Relaxed structures from a DFT study of the reaction N-GaMe2* + H → N-GaMe(CH2)* + H2 (hydrogen abstraction by a radical; following N-H* + GaMe3 → N-GaMe2* + CH4; the grafted Ga is bonded to one N and one NH2 of the surface) on GaN(10-10), with one NH2 on each top Ga and one H on each top N

They can include metastable forms and reference structures, such as a clean host or a free molecule. Learned potentials proposed many of the starting structures, and made any amorphous part.

A slab (C2Ga49H40N60, net moment 1 μB), relaxed in r2SCAN+rVV10 with the first 72 atoms held:
151
Lattice="10.8451 0 0 -4.9375 9.0948 0 0 0 30" pbc="T T F"
H 2.153 0.94 6
H 4.947 2.454 6.001
H 7.739 3.969 6
H -0.313 5.485 6.001
H 2.476 7.003 6
H 5.271 8.517 6.001
H 4.32 0.944 6.148
H 7.113 2.458 6.148
H -0.94 3.975 6.149
H 1.854 5.49 6.149
H 4.644 7.007 6.148
H -3.407 8.523 6.148
N 1.445 0.383 6.471
N 4.237 1.899 6.471
N 7.03 3.414 6.471
N -1.023 4.93 6.472
N 1.769 6.446 6.472
N 4.561 7.962 6.471
H 8.385 1.216 7.479
H 0.332 2.733 7.479
H 3.125 4.248 7.479
H 5.918 5.764 7.479
H -2.135 7.279 7.479
H 0.656 8.796 7.479
Ga 1.394 0.711 8.309
Ga 4.186 2.227 8.309
Ga 6.979 3.743 8.309
Ga -1.074 5.258 8.309
Ga 1.718 6.775 8.31
Ga 4.51 8.29 8.309
N 8.537 0.934 8.448
N 0.484 2.45 8.448
N 3.276 3.966 8.448
N 6.068 5.481 8.448
N -1.985 6.997 8.448
N 0.807 8.513 8.448
Ga 6.809 0.778 9.312
N 3.084 0.95 9.274
Ga -1.244 2.294 9.312
N 5.876 2.466 9.274
Ga 1.548 3.81 9.312
N 8.668 3.982 9.274
Ga 4.341 5.326 9.312
N 0.615 5.498 9.275
Ga -3.712 6.841 9.312
N 3.407 7.013 9.274
Ga -0.92 8.357 9.312
N 6.199 8.529 9.274
N 7.122 0.198 11.127
Ga 2.79 1.514 11.105
N -0.93 1.714 11.127
Ga 5.582 3.03 11.106
N 1.862 3.23 11.127
Ga 8.374 4.546 11.106
N 4.654 4.745 11.127
Ga 0.321 6.062 11.106
N -3.399 6.261 11.127
Ga 3.113 7.577 11.106
N -0.607 7.777 11.128
Ga 5.905 9.093 11.105
Ga 5.421 0.001 12.048
N 1.697 0.198 12.031
Ga 8.213 1.517 12.047
N 4.489 1.714 12.031
Ga 0.16 3.033 12.048
N 7.282 3.229 12.032
Ga 2.952 4.549 12.048
N -0.771 4.745 12.031
Ga 5.745 6.064 12.048
N 2.021 6.261 12.031
Ga -2.309 7.58 12.048
N 4.813 7.777 12.031
Ga 1.401 0.761 13.868
N 8.517 0.956 13.877
Ga 4.185 2.271 13.87
N 0.467 2.471 13.875
Ga 6.972 3.786 13.865
N 3.259 3.986 13.879
Ga -1.075 5.306 13.861
N 6.05 5.502 13.873
Ga 1.716 6.821 13.86
N -2.003 7.02 13.877
Ga 4.509 8.339 13.862
N 0.787 8.534 13.876
Ga 6.813 0.762 14.797
N 3.096 0.96 14.807
Ga -1.234 2.275 14.795
N 5.881 2.473 14.798
Ga 1.559 3.781 14.798
N 8.675 3.984 14.773
Ga 4.356 5.302 14.796
N 0.629 5.497 14.778
Ga 7.139 6.823 14.792
N 3.418 7.013 14.777
Ga -0.913 8.342 14.8
N -4.632 8.536 14.779
Ga -0.005 0.027 16.594
N 7.116 0.207 16.622
N -0.916 1.725 16.621
Ga 5.553 3.011 16.638
N 1.873 3.215 16.634
Ga 8.362 4.564 16.586
N 4.666 4.744 16.632
Ga 0.306 6.089 16.591
N 7.432 6.257 16.62
Ga 3.094 7.607 16.587
N -0.61 7.787 16.625
Ga 2.829 1.521 16.656
N -0.761 4.723 17.448
N 4.813 7.773 17.45
N 1.712 0.153 17.492
N 7.304 3.2 17.468
Ga 2.964 4.535 17.523
N 2.033 6.235 17.465
Ga 8.25 1.472 17.582
N 4.501 1.711 17.609
Ga 0.178 3.028 17.583
Ga 5.748 6.072 17.573
Ga -2.283 7.521 17.582
Ga 0.497 9.086 17.593
H 7.149 3.493 18.431
H -0.997 5.107 18.375
H 1.805 6.587 18.402
H 4.589 8.144 18.383
H 1.539 0.451 18.454
N 8.657 0.825 19.302
N 3.381 4.03 19.339
N -1.891 6.762 19.263
N 0.899 8.347 19.295
N 0.351 2.569 19.394
N 5.776 5.741 19.436
Ga 4.261 2.223 19.514
H 9.542 1.255 19.588
H 1.854 8.578 19.562
H 1.244 2.217 19.729
H 4.093 4.708 19.661
H -1.025 7.118 19.657
H 6.565 5.224 19.808
H 2.566 4.085 19.941
H 7.98 1.085 20.01
H 5.732 6.609 19.96
H -2.614 6.843 19.966
H 0.312 8.692 20.048
H 0.02 3.265 20.053
H 2.738 0.04 20.237
H 6.759 2.934 20.202
C 2.988 1.074 20.467
C 5.849 2.55 20.666
H 6.116 1.63 21.191
H 2.613 1.373 21.448
H 5.543 3.278 21.422

A slab (C2Ga49H40N60, net moment 1 μB), relaxed in r2SCAN+rVV10 with the first 72 atoms held:
151
Lattice="10.8451 0 0 -4.9375 9.0948 0 0 0 30" pbc="T T F"
H 2.153 0.94 6
H 4.947 2.454 6.001
H 7.739 3.969 6
H -0.313 5.485 6.001
H 2.476 7.003 6
H 5.271 8.517 6.001
H 4.32 0.944 6.148
H 7.113 2.458 6.148
H -0.94 3.975 6.149
H 1.854 5.49 6.149
H 4.644 7.007 6.148
H -3.407 8.523 6.148
N 1.445 0.383 6.471
N 4.237 1.899 6.471
N 7.03 3.414 6.471
N -1.023 4.93 6.472
N 1.769 6.446 6.472
N 4.561 7.962 6.471
H 8.385 1.216 7.479
H 0.332 2.733 7.479
H 3.125 4.248 7.479
H 5.918 5.764 7.479
H -2.135 7.279 7.479
H 0.656 8.796 7.479
Ga 1.394 0.711 8.309
Ga 4.186 2.227 8.309
Ga 6.979 3.743 8.309
Ga -1.074 5.258 8.309
Ga 1.718 6.775 8.31
Ga 4.51 8.29 8.309
N 8.537 0.934 8.448
N 0.484 2.45 8.448
N 3.276 3.966 8.448
N 6.068 5.481 8.448
N -1.985 6.997 8.448
N 0.807 8.513 8.448
Ga 6.809 0.778 9.312
N 3.084 0.95 9.274
Ga -1.244 2.294 9.312
N 5.876 2.466 9.274
Ga 1.548 3.81 9.312
N 8.668 3.982 9.274
Ga 4.341 5.326 9.312
N 0.615 5.498 9.275
Ga -3.712 6.841 9.312
N 3.407 7.013 9.274
Ga -0.92 8.357 9.312
N 6.199 8.529 9.274
N 7.122 0.198 11.127
Ga 2.79 1.514 11.105
N -0.93 1.714 11.127
Ga 5.582 3.03 11.106
N 1.862 3.23 11.127
Ga 8.374 4.546 11.106
N 4.654 4.745 11.127
Ga 0.321 6.062 11.106
N -3.399 6.261 11.127
Ga 3.113 7.577 11.106
N -0.607 7.777 11.128
Ga 5.905 9.093 11.105
Ga 5.421 0.001 12.048
N 1.697 0.198 12.031
Ga 8.213 1.517 12.047
N 4.489 1.714 12.031
Ga 0.16 3.033 12.048
N 7.282 3.229 12.032
Ga 2.952 4.549 12.048
N -0.771 4.745 12.031
Ga 5.745 6.064 12.048
N 2.021 6.261 12.031
Ga -2.309 7.58 12.048
N 4.813 7.777 12.031
Ga 1.401 0.762 13.864
N 8.518 0.956 13.878
Ga 4.188 2.273 13.869
N 0.465 2.471 13.873
Ga 6.972 3.786 13.867
N 3.257 3.985 13.879
Ga -1.076 5.307 13.862
N 6.049 5.501 13.875
Ga 1.718 6.821 13.859
N -2.005 7.019 13.88
Ga 4.51 8.338 13.86
N 0.788 8.534 13.877
Ga 6.813 0.762 14.798
N 3.097 0.961 14.799
Ga -1.235 2.278 14.792
N 5.883 2.473 14.803
Ga 1.556 3.782 14.797
N 8.674 3.987 14.781
Ga 4.354 5.299 14.798
N 0.629 5.5 14.778
Ga 7.137 6.819 14.798
N 3.42 7.012 14.774
Ga -0.914 8.343 14.798
N -4.629 8.536 14.771
Ga -0.01 0.026 16.581
N 7.112 0.205 16.623
Ga 2.827 1.533 16.64
N -0.918 1.729 16.621
Ga 5.558 3.004 16.648
N 1.857 3.218 16.632
Ga 8.355 4.56 16.597
N 4.661 4.729 16.631
Ga 0.311 6.094 16.589
N 7.424 6.25 16.633
Ga 3.097 7.606 16.585
N -0.616 7.785 16.627
N 4.824 7.767 17.429
N 1.711 0.166 17.468
N 7.313 3.187 17.491
Ga 2.96 4.531 17.526
N -0.766 4.744 17.453
N 2.038 6.237 17.462
Ga 8.252 1.456 17.579
N 4.491 1.707 17.606
Ga 0.161 3.035 17.58
Ga 5.724 6.057 17.582
Ga -2.297 7.53 17.574
Ga 0.484 9.084 17.593
H 1.542 0.455 18.43
H -0.945 5.127 18.389
H 1.877 6.618 18.402
H 4.627 8.16 18.361
H 7.138 3.466 18.458
N 8.684 0.712 19.254
N 3.222 3.949 19.341
N -1.991 6.842 19.308
N 0.883 8.348 19.295
N 0.427 2.857 19.441
N 5.664 5.721 19.43
Ga 4.215 2.219 19.51
H -2.809 6.316 19.607
H 0.175 7.67 19.567
H 7.924 0.185 19.672
H 0.542 1.926 19.824
H 2.293 3.811 19.753
H 3.751 4.681 19.821
H 6.093 4.889 19.821
H 9.06 1.345 19.948
H -0.329 3.286 19.966
H 5.9 6.51 20.021
H -1.845 7.548 20.021
H 0.915 9.028 20.049
H 2.27 0.506 20.193
H 6.868 2.176 20.271
C 5.897 2.639 20.437
C 3.081 1.06 20.667
H 3.706 0.335 21.192
H 2.629 1.709 21.423
H 5.872 3.216 21.363

A slab (C2Ga49H40N60, net moment 1 μB), relaxed in r2SCAN+rVV10 with the first 72 atoms held:
151
Lattice="10.8451 0 0 -4.9375 9.0948 0 0 0 30" pbc="T T F"
H 2.153 0.94 6
H 4.947 2.454 6.001
H 7.739 3.969 6
H -0.313 5.485 6.001
H 2.476 7.003 6
H 5.271 8.517 6.001
H 4.32 0.944 6.148
H 7.113 2.458 6.148
H -0.94 3.975 6.149
H 1.854 5.49 6.149
H 4.644 7.007 6.148
H -3.407 8.523 6.148
N 1.445 0.383 6.471
N 4.237 1.899 6.471
N 7.03 3.414 6.471
N -1.023 4.93 6.472
N 1.769 6.446 6.472
N 4.561 7.962 6.471
H 8.385 1.216 7.479
H 0.332 2.733 7.479
H 3.125 4.248 7.479
H 5.918 5.764 7.479
H -2.135 7.279 7.479
H 0.656 8.796 7.479
Ga 1.394 0.711 8.309
Ga 4.186 2.227 8.309
Ga 6.979 3.743 8.309
Ga -1.074 5.258 8.309
Ga 1.718 6.775 8.31
Ga 4.51 8.29 8.309
N 8.537 0.934 8.448
N 0.484 2.45 8.448
N 3.276 3.966 8.448
N 6.068 5.481 8.448
N -1.985 6.997 8.448
N 0.807 8.513 8.448
Ga 6.809 0.778 9.312
N 3.084 0.95 9.274
Ga -1.244 2.294 9.312
N 5.876 2.466 9.274
Ga 1.548 3.81 9.312
N 8.668 3.982 9.274
Ga 4.341 5.326 9.312
N 0.615 5.498 9.275
Ga -3.712 6.841 9.312
N 3.407 7.013 9.274
Ga -0.92 8.357 9.312
N 6.199 8.529 9.274
N 7.122 0.198 11.127
Ga 2.79 1.514 11.105
N -0.93 1.714 11.127
Ga 5.582 3.03 11.106
N 1.862 3.23 11.127
Ga 8.374 4.546 11.106
N 4.654 4.745 11.127
Ga 0.321 6.062 11.106
N -3.399 6.261 11.127
Ga 3.113 7.577 11.106
N -0.607 7.777 11.128
Ga 5.905 9.093 11.105
Ga 5.421 0.001 12.048
N 1.697 0.198 12.031
Ga 8.213 1.517 12.047
N 4.489 1.714 12.031
Ga 0.16 3.033 12.048
N 7.282 3.229 12.032
Ga 2.952 4.549 12.048
N -0.771 4.745 12.031
Ga 5.745 6.064 12.048
N 2.021 6.261 12.031
Ga -2.309 7.58 12.048
N 4.813 7.777 12.031
Ga 1.401 0.762 13.867
N 8.517 0.957 13.875
Ga 4.186 2.271 13.871
N 0.469 2.473 13.876
Ga 6.972 3.786 13.867
N 3.259 3.986 13.879
Ga -1.076 5.305 13.863
N 6.051 5.503 13.874
Ga 1.715 6.819 13.86
N -2.001 7.02 13.876
Ga 4.507 8.338 13.86
N 0.788 8.534 13.875
Ga 6.813 0.763 14.795
N 3.095 0.959 14.806
Ga -1.236 2.278 14.791
N 5.88 2.473 14.801
Ga 1.561 3.782 14.8
N 8.673 3.986 14.781
Ga 4.357 5.301 14.796
N 0.628 5.496 14.782
Ga -3.703 6.823 14.79
N 3.418 7.012 14.775
Ga -0.912 8.341 14.801
N -4.633 8.534 14.772
Ga -0.009 0.029 16.581
N 7.117 0.207 16.617
N -0.916 1.729 16.614
Ga 5.554 3.008 16.646
N 1.879 3.22 16.64
Ga 8.358 4.563 16.599
N 4.671 4.745 16.632
Ga 0.307 6.087 16.596
N 7.44 6.262 16.619
Ga 3.089 7.605 16.583
N -0.609 7.785 16.626
Ga 2.828 1.52 16.653
N 4.808 7.777 17.44
N 1.704 0.156 17.483
N 7.301 3.197 17.482
Ga 2.975 4.535 17.533
N -0.763 4.722 17.461
N 2.036 6.229 17.469
Ga 8.251 1.474 17.577
N 4.494 1.703 17.611
Ga 0.181 3.025 17.576
Ga 5.754 6.081 17.561
Ga -2.283 7.531 17.588
Ga 0.5 9.085 17.591
H 1.493 0.469 18.431
H -0.988 5.093 18.394
H 1.807 6.597 18.402
H 4.589 8.141 18.376
H 7.135 3.451 18.457
N 8.66 0.828 19.298
N 3.452 4.03 19.342
N -1.888 6.814 19.287
N 0.949 8.34 19.279
N 0.415 2.501 19.368
N 5.849 5.752 19.422
Ga 4.295 2.2 19.53
H 1.902 8.604 19.526
H 9.581 1.183 19.566
H 4.216 4.675 19.62
H -0.976 7.132 19.608
H 1.366 2.38 19.689
H 6.753 5.411 19.731
H 5.689 6.609 19.944
H 8.01 1.17 19.999
H -0.054 3.09 20.047
H 2.685 4.15 19.998
H -2.552 7.048 20.016
H 0.37 8.659 20.047
H 2.388 0.416 20.19
C 5.977 2.494 20.496
H 6.493 3.441 20.634
C 3.124 1.061 20.669
H 6.342 1.724 21.176
H 3.766 0.413 21.272
H 2.591 1.699 21.382

A slab (C2Ga49H40N60, net moment 1 μB), relaxed in r2SCAN+rVV10 with the first 72 atoms held:
151
Lattice="10.8451 0 0 -4.9375 9.0948 0 0 0 30" pbc="T T F"
H 2.153 0.94 6
H 4.947 2.454 6.001
H 7.739 3.969 6
H -0.313 5.485 6.001
H 2.476 7.003 6
H 5.271 8.517 6.001
H 4.32 0.944 6.148
H 7.113 2.458 6.148
H -0.94 3.975 6.149
H 1.854 5.49 6.149
H 4.644 7.007 6.148
H -3.407 8.523 6.148
N 1.445 0.383 6.471
N 4.237 1.899 6.471
N 7.03 3.414 6.471
N -1.023 4.93 6.472
N 1.769 6.446 6.472
N 4.561 7.962 6.471
H 8.385 1.216 7.479
H 0.332 2.733 7.479
H 3.125 4.248 7.479
H 5.918 5.764 7.479
H -2.135 7.279 7.479
H 0.656 8.796 7.479
Ga 1.394 0.711 8.309
Ga 4.186 2.227 8.309
Ga 6.979 3.743 8.309
Ga -1.074 5.258 8.309
Ga 1.718 6.775 8.31
Ga 4.51 8.29 8.309
N 8.537 0.934 8.448
N 0.484 2.45 8.448
N 3.276 3.966 8.448
N 6.068 5.481 8.448
N -1.985 6.997 8.448
N 0.807 8.513 8.448
Ga 6.809 0.778 9.312
N 3.084 0.95 9.274
Ga -1.244 2.294 9.312
N 5.876 2.466 9.274
Ga 1.548 3.81 9.312
N 8.668 3.982 9.274
Ga 4.341 5.326 9.312
N 0.615 5.498 9.275
Ga -3.712 6.841 9.312
N 3.407 7.013 9.274
Ga -0.92 8.357 9.312
N 6.199 8.529 9.274
N 7.122 0.198 11.127
Ga 2.79 1.514 11.105
N -0.93 1.714 11.127
Ga 5.582 3.03 11.106
N 1.862 3.23 11.127
Ga 8.374 4.546 11.106
N 4.654 4.745 11.127
Ga 0.321 6.062 11.106
N -3.399 6.261 11.127
Ga 3.113 7.577 11.106
N -0.607 7.777 11.128
Ga 5.905 9.093 11.105
Ga 5.421 0.001 12.048
N 1.697 0.198 12.031
Ga 8.213 1.517 12.047
N 4.489 1.714 12.031
Ga 0.16 3.033 12.048
N 7.282 3.229 12.032
Ga 2.952 4.549 12.048
N -0.771 4.745 12.031
Ga 5.745 6.064 12.048
N 2.021 6.261 12.031
Ga -2.309 7.58 12.048
N 4.813 7.777 12.031
Ga 1.401 0.761 13.868
N 8.517 0.956 13.877
Ga 4.185 2.272 13.87
N 0.467 2.471 13.875
Ga 6.972 3.786 13.865
N 3.259 3.986 13.879
Ga -1.075 5.306 13.861
N 6.05 5.503 13.874
Ga 1.716 6.821 13.859
N -2.003 7.02 13.877
Ga 4.509 8.339 13.862
N 0.787 8.534 13.876
Ga 6.813 0.762 14.797
N 3.095 0.96 14.807
Ga -1.234 2.275 14.795
N 5.881 2.473 14.798
Ga 1.559 3.781 14.798
N 8.675 3.984 14.773
Ga 4.356 5.302 14.796
N 0.629 5.497 14.778
Ga 7.139 6.823 14.792
N 3.418 7.014 14.777
Ga -0.914 8.343 14.799
N -4.632 8.536 14.78
Ga -0.005 0.027 16.595
N 7.116 0.207 16.622
N -0.916 1.726 16.621
Ga 5.553 3.011 16.638
N 1.872 3.216 16.634
Ga 8.362 4.564 16.585
N 4.666 4.744 16.632
Ga 0.306 6.09 16.589
N 7.432 6.257 16.621
Ga 3.094 7.607 16.587
N -0.61 7.788 16.625
Ga 2.829 1.521 16.656
N -0.762 4.724 17.447
N 1.712 0.153 17.493
N 7.304 3.201 17.468
Ga 2.963 4.536 17.522
N 2.033 6.235 17.464
N 4.813 7.774 17.45
Ga 8.25 1.473 17.583
N 4.501 1.712 17.61
Ga 0.176 3.03 17.582
Ga 5.747 6.072 17.573
Ga -2.282 7.521 17.582
Ga 0.496 9.087 17.593
H 7.15 3.494 18.431
H -0.998 5.109 18.373
H 1.804 6.586 18.402
H 4.589 8.145 18.384
H 1.545 0.449 18.457
N 8.657 0.826 19.303
N 3.378 4.032 19.339
N -1.888 6.761 19.262
N 0.898 8.348 19.295
N 0.343 2.581 19.396
N 5.773 5.741 19.436
Ga 4.256 2.225 19.513
H 9.536 1.265 19.592
H 1.855 8.574 19.56
H 1.231 2.214 19.73
H 4.088 4.712 19.662
H -1.022 7.116 19.657
H 6.554 5.214 19.809
H 2.56 4.086 19.939
H 7.975 1.08 20.009
H 0.031 3.29 20.049
H 5.74 6.609 19.961
H -2.612 6.835 19.965
H 0.315 8.696 20.05
H 6.753 2.927 20.203
H 2.784 0.023 20.259
C 2.978 1.074 20.46
C 5.843 2.547 20.669
H 6.108 1.627 21.195
H 2.545 1.392 21.41
H 5.538 3.277 21.424

A slab (C2Ga49H40N60, net moment 1 μB), relaxed in r2SCAN+rVV10 with the first 72 atoms held:
151
Lattice="10.8451 0 0 -4.9375 9.0948 0 0 0 30" pbc="T T F"
H 2.153 0.94 6
H 4.947 2.454 6.001
H 7.739 3.969 6
H -0.313 5.485 6.001
H 2.476 7.002 6
H 5.27 8.517 6.001
H 4.32 0.944 6.148
H 7.113 2.458 6.148
H -0.94 3.975 6.149
H 1.854 5.49 6.149
H 4.644 7.007 6.148
H -3.407 8.523 6.148
N 1.445 0.383 6.471
N 4.237 1.899 6.471
N 7.03 3.414 6.471
N -1.023 4.93 6.472
N 1.769 6.446 6.472
N 4.561 7.962 6.471
H 8.385 1.216 7.479
H 0.332 2.733 7.479
H 3.125 4.248 7.479
H 5.918 5.764 7.479
H -2.136 7.279 7.479
H 0.656 8.796 7.479
Ga 1.394 0.711 8.309
Ga 4.186 2.227 8.309
Ga 6.978 3.742 8.309
Ga -1.074 5.258 8.31
Ga 1.718 6.775 8.31
Ga 4.51 8.29 8.309
N 8.537 0.934 8.448
N 0.484 2.45 8.448
N 3.276 3.966 8.448
N 6.068 5.481 8.448
N -1.985 6.997 8.448
N 0.807 8.513 8.448
Ga 6.809 0.778 9.312
N 3.084 0.95 9.274
Ga -1.244 2.294 9.312
N 5.876 2.466 9.274
Ga 1.548 3.81 9.312
N 8.668 3.982 9.274
Ga 4.341 5.326 9.312
N 0.615 5.498 9.275
Ga -3.712 6.842 9.312
N 3.407 7.013 9.274
Ga -0.92 8.357 9.312
N 6.199 8.529 9.274
N 7.122 0.198 11.128
Ga 2.79 1.514 11.105
N -0.93 1.714 11.127
Ga 5.582 3.03 11.106
N 1.862 3.23 11.127
Ga 8.374 4.546 11.106
N 4.654 4.746 11.127
Ga 0.321 6.062 11.106
N -3.399 6.261 11.127
Ga 3.113 7.577 11.106
N -0.607 7.777 11.128
Ga 5.905 9.093 11.105
Ga 5.421 0.001 12.048
N 1.697 0.198 12.031
Ga 8.213 1.517 12.047
N 4.49 1.714 12.031
Ga 0.16 3.033 12.048
N 7.282 3.229 12.032
Ga 2.952 4.549 12.048
N -0.771 4.745 12.031
Ga 5.744 6.064 12.048
N 2.021 6.261 12.031
Ga -2.309 7.58 12.048
N 4.813 7.777 12.031
Ga 1.401 0.761 13.867
N 8.517 0.956 13.876
Ga 4.186 2.272 13.869
N 0.467 2.471 13.876
Ga 6.972 3.787 13.866
N 3.259 3.986 13.879
Ga -1.075 5.306 13.861
N 6.05 5.503 13.874
Ga 1.716 6.82 13.86
N -2.003 7.02 13.877
Ga 4.508 8.339 13.86
N 0.787 8.534 13.876
Ga 6.813 0.762 14.796
N 3.096 0.959 14.805
Ga -1.235 2.276 14.793
N 5.881 2.473 14.798
Ga 1.559 3.781 14.799
N 8.675 3.986 14.776
Ga 4.356 5.302 14.796
N 0.628 5.497 14.781
Ga -3.705 6.823 14.793
N 3.418 7.013 14.776
Ga -0.913 8.342 14.801
N -4.633 8.536 14.775
Ga -0.007 0.028 16.587
N 7.118 0.207 16.619
N -0.917 1.728 16.619
Ga 5.552 3.011 16.639
N 1.874 3.216 16.637
Ga 8.361 4.567 16.589
N 4.666 4.744 16.632
Ga 0.307 6.089 16.594
N 7.436 6.261 16.623
Ga 3.093 7.605 16.586
N -0.61 7.786 16.627
Ga 2.831 1.52 16.652
N 4.813 7.774 17.448
N 1.708 0.156 17.483
N 7.303 3.201 17.47
Ga 2.967 4.533 17.528
N -0.763 4.724 17.455
N 2.035 6.231 17.467
Ga 8.249 1.474 17.578
N 4.502 1.708 17.608
Ga 0.179 3.026 17.579
Ga 5.751 6.073 17.571
Ga -2.282 7.531 17.591
Ga 0.499 9.084 17.592
H 1.518 0.462 18.437
H 7.141 3.493 18.433
H -0.991 5.097 18.387
H 1.804 6.596 18.4
H 4.589 8.142 18.381
N 8.663 0.827 19.299
N 3.399 4.008 19.34
N -1.905 6.797 19.286
N 0.935 8.338 19.281
N 0.381 2.532 19.384
N 5.794 5.719 19.43
Ga 4.273 2.191 19.526
H 1.882 8.598 19.548
H 9.576 1.2 19.57
H 4.15 4.66 19.637
H -1.021 7.146 19.646
H 1.321 2.408 19.738
H 6.636 5.281 19.784
H 8.014 1.119 20.021
H -0.104 3.139 20.036
H 2.613 4.116 19.974
H 5.684 6.577 19.962
H -2.606 6.988 19.992
H 0.333 8.65 20.037
H 6.768 2.927 20.207
H 2.096 0.597 20.342
C 3.104 0.96 20.523
C 5.864 2.527 20.666
H 6.142 1.604 21.183
H 5.555 3.245 21.431
H 3.493 0.569 21.465
